Relaxed structures from a DFT study of one Ru atom on free-standing graphene with a divacancy rebuilt as three pentagons and three heptagons

They can include metastable forms and reference structures, such as a clean host or a free molecule. Learned potentials proposed many of the starting structures, and made any amorphous part.

A slab (C70Ru, net moment 2 μB), relaxed in r2SCAN+rVV10:
71
Lattice="14.7285 0 0 -7.3642 12.7552 0 0 0 14" pbc="T T F"
C 6.089 9.146 6.139
C 4.874 9.848 6.142
C 0.027 0.049 6.195
C 1.492 0.007 6.2
C 3.749 0.7 6.188
C 6.208 0.71 6.185
C 8.7 0.712 6.189
C 11.243 0.722 6.192
C 2.435 1.211 6.193
C -0.742 1.296 6.204
C 4.964 1.407 6.179
C 7.44 1.415 6.182
C 9.944 1.421 6.19
C 12.479 1.498 6.196
C -0.171 2.716 6.209
C 2.364 2.656 6.189
C 4.905 2.806 6.171
C 7.386 2.833 6.175
C 9.845 2.847 6.191
C 12.253 2.896 6.201
C 1.116 3.377 6.201
C 3.614 3.429 6.177
C 6.137 3.525 6.169
C -1.271 3.598 6.21
C 8.606 3.553 6.184
C 11.032 3.593 6.199
C 1.161 4.845 6.203
C 3.623 4.861 6.178
C 6.122 4.94 6.168
C -1.265 5.004 6.215
C 8.585 4.978 6.187
C 11.013 5.022 6.206
C 2.396 5.57 6.191
C 4.862 5.597 6.17
C -2.491 5.733 6.216
C -0.025 5.652 6.214
C 7.35 5.672 6.176
C 9.787 5.735 6.201
C 2.414 7.011 6.193
C 4.868 7.016 6.172
C -0.018 7.079 6.217
C 7.341 7.097 6.18
C -2.496 7.152 6.222
C 9.767 7.177 6.207
C 3.639 7.725 6.182
C 6.097 7.729 6.172
C -1.242 7.814 6.224
C 1.215 7.773 6.206
C -3.736 7.892 6.218
C 8.536 7.906 6.193
C 3.643 9.146 6.183
C -1.228 9.231 6.222
C 1.235 9.203 6.205
C -3.744 9.324 6.216
C 8.513 9.365 6.189
C 0.017 9.925 6.213
C 2.474 9.907 6.195
C -2.459 9.95 6.218
C -4.999 10.099 6.204
C 7.21 10.051 6.154
C 0.071 11.345 6.205
C 2.576 11.346 6.194
C 5.097 11.271 6.155
C -2.407 11.352 6.205
C 6.627 11.48 6.174
C -4.945 11.558 6.199
C 1.33 12.048 6.198
C -3.621 12.061 6.197
C -1.16 12.05 6.199
C 3.852 12.056 6.185
Ru 6.03 10.446 7.861

A slab (C70Ru, net moment 2 μB), relaxed in r2SCAN+rVV10:
71
Lattice="14.7285 0 0 -7.3642 12.7552 0 0 0 14" pbc="T T F"
C 14.703 0 6.04
C 11.216 0.724 6.35
C 2.42 1.225 6.348
C 2.345 2.658 6.347
C 1.092 3.382 6.348
C 8.456 9.373 6.347
C 7.178 10.026 6.35
C -5.019 10.097 6.347
C -4.945 11.53 6.348
C 3.852 12.032 6.35
C 1.452 0 6.386
C 3.725 0.702 6.36
C 6.186 0.706 6.363
C 8.672 0.709 6.355
C 13.965 1.279 6.387
C 4.938 1.407 6.364
C 7.418 1.411 6.359
C 9.921 1.419 6.355
C 12.42 1.505 6.351
C -0.186 2.73 6.35
C 4.878 2.807 6.358
C 7.362 2.834 6.359
C 9.821 2.843 6.361
C 12.221 2.897 6.363
C 3.595 3.433 6.352
C 6.114 3.529 6.358
C -1.293 3.599 6.362
C 8.577 3.553 6.36
C 11.003 3.595 6.367
C 1.138 4.851 6.354
C 3.605 4.869 6.354
C 6.1 4.941 6.358
C -1.288 5.002 6.366
C 8.555 4.98 6.359
C 10.987 5.027 6.365
C 2.376 5.578 6.354
C 4.839 5.605 6.358
C -2.52 5.732 6.364
C -0.046 5.65 6.36
C 7.325 5.674 6.359
C 9.76 5.741 6.359
C 2.396 7.015 6.359
C 4.845 7.024 6.364
C -0.039 7.082 6.359
C 7.318 7.105 6.36
C -2.525 7.151 6.358
C 9.741 7.177 6.354
C 3.623 7.729 6.365
C -1.264 7.815 6.358
C 1.191 7.775 6.359
C 6.076 7.754 6.365
C -3.76 7.887 6.353
C 8.502 7.905 6.353
C -1.25 9.226 6.358
C 1.213 9.203 6.36
C 3.639 9.161 6.366
C 6.071 9.157 6.362
C -3.77 9.323 6.352
C -2.486 9.949 6.358
C -0.002 9.921 6.359
C 2.456 9.912 6.361
C 4.857 9.858 6.362
C -2.426 11.348 6.364
C 0.053 11.345 6.359
C 2.557 11.337 6.355
C 5.056 11.251 6.351
C 6.601 11.476 6.387
C 1.308 12.046 6.355
C -3.639 12.054 6.36
C -1.178 12.05 6.363
Ru 14.704 -0.001 7.96

A slab (C70Ru, net moment 2 μB), relaxed in r2SCAN+rVV10:
71
Lattice="14.7285 0 0 -7.3642 12.7552 0 0 0 14" pbc="T T F"
C 12.185 2.983 5.963
C 10.966 3.617 5.992
C -1.313 3.694 5.965
C 11.001 5.018 6.004
C -1.252 5.066 5.993
C -2.484 5.737 6.003
C 12.373 1.629 6.182
C 9.795 2.84 6.18
C -0.233 2.853 6.185
C 0.006 5.692 6.182
C 9.78 5.673 6.185
C -2.441 7.12 6.182
C 9.898 1.428 6.327
C -0.896 1.555 6.295
C 8.55 3.515 6.289
C 1.178 4.896 6.332
C 8.555 4.931 6.292
C 0.045 7.107 6.288
C -1.187 7.811 6.288
C 11.21 0.769 6.366
C 1.092 3.433 6.371
C 9.822 7.061 6.357
C -3.665 7.778 6.355
C 8.659 0.707 6.483
C 7.379 1.381 6.533
C 7.331 2.791 6.457
C 6.077 3.472 6.542
C 6.095 4.892 6.545
C 2.421 5.61 6.489
C 7.33 5.61 6.477
C 2.477 7.054 6.537
C 1.279 7.802 6.456
C -1.162 9.211 6.469
C 1.317 9.227 6.537
C 0.077 9.922 6.536
C 2.31 2.696 6.599
C 4.837 2.752 6.643
C 3.573 3.431 6.611
C 3.625 4.874 6.573
C 4.871 5.599 6.613
C 7.363 7.018 6.625
C 8.606 7.712 6.606
C -3.621 9.156 6.601
C -2.4 9.887 6.616
C 2.56 9.943 6.639
C 0.078 11.334 6.604
C 2.605 11.375 6.604
C 1.329 12.052 6.565
C 3.874 12.102 6.594
C -0.256 0.443 6.702
C 6.14 0.665 6.677
C 4.859 1.336 6.743
C 4.916 7.031 6.699
C 3.715 7.77 6.681
C 3.776 9.214 6.744
C -1.187 12.012 6.69
C 2.307 1.237 6.839
C 6.163 7.739 6.786
C -2.423 11.286 6.776
C 5.14 11.374 6.835
C 3.627 0.611 6.908
C 8.658 9.074 6.9
C -4.828 9.793 6.897
C 5.02 9.918 6.91
C 1.137 0.421 7.047
C 6.223 9.163 6.994
C -3.688 11.947 6.985
C 6.433 11.979 7.035
C 7.497 9.77 7.211
C -4.852 11.148 7.197
Ru 8.093 11.488 8.037

A slab (C70Ru, net moment 2 μB), relaxed in r2SCAN+rVV10:
71
Lattice="14.7285 0 0 -7.3642 12.7552 0 0 0 14" pbc="T T F"
C -0.753 1.43 6.122
C 9.938 1.422 6.149
C 12.455 1.551 6.112
C 9.835 2.842 6.122
C 12.238 2.936 6.079
C 11.018 3.598 6.086
C -1.285 3.65 6.112
C -1.257 5.037 6.134
C 11.022 5.015 6.099
C -2.488 5.739 6.114
C 9.796 5.697 6.144
C -2.478 7.149 6.148
C -0.091 0.191 6.201
C 8.688 0.708 6.195
C 11.239 0.745 6.159
C 7.425 1.399 6.225
C -0.181 2.792 6.165
C 7.372 2.816 6.232
C 8.592 3.534 6.174
C 8.58 4.954 6.196
C -0.008 5.672 6.208
C 0.01 7.095 6.227
C 9.802 7.113 6.183
C -1.219 7.816 6.184
C -3.714 7.856 6.172
C -1.205 9.227 6.2
C -3.72 9.29 6.209
C -2.445 9.933 6.203
C 0.043 9.923 6.233
C 0.068 11.342 6.233
C 1.319 12.047 6.223
C 3.713 0.673 6.343
C 6.188 0.693 6.263
C 4.936 1.385 6.311
C 2.345 2.653 6.343
C 4.885 2.785 6.328
C 1.115 3.409 6.262
C 3.603 3.422 6.348
C 6.123 3.505 6.297
C 1.175 4.871 6.27
C 6.119 4.916 6.34
C 2.415 5.591 6.345
C 7.348 5.639 6.309
C 1.245 7.787 6.299
C 8.576 7.791 6.331
C 1.272 9.212 6.287
C 2.519 9.922 6.341
C -4.969 10.019 6.314
C -2.421 11.333 6.254
C 2.569 11.35 6.27
C -4.966 11.485 6.288
C -3.651 12.027 6.289
C -1.174 12.037 6.251
C 3.838 12.058 6.267
C 2.406 1.199 6.389
C 3.629 4.864 6.367
C 4.87 5.594 6.396
C 2.448 7.033 6.371
C 7.358 7.054 6.412
C -5.943 12.726 6.371
C 4.891 7.017 6.478
C 3.68 7.745 6.464
C 3.722 9.185 6.479
C 8.588 9.201 6.503
C 5.042 11.316 6.478
C 6.128 7.732 6.555
C 4.954 9.89 6.635
C 6.366 11.9 6.663
C 6.16 9.135 6.768
C 7.408 9.775 6.974
Ru 7.614 11.461 7.921
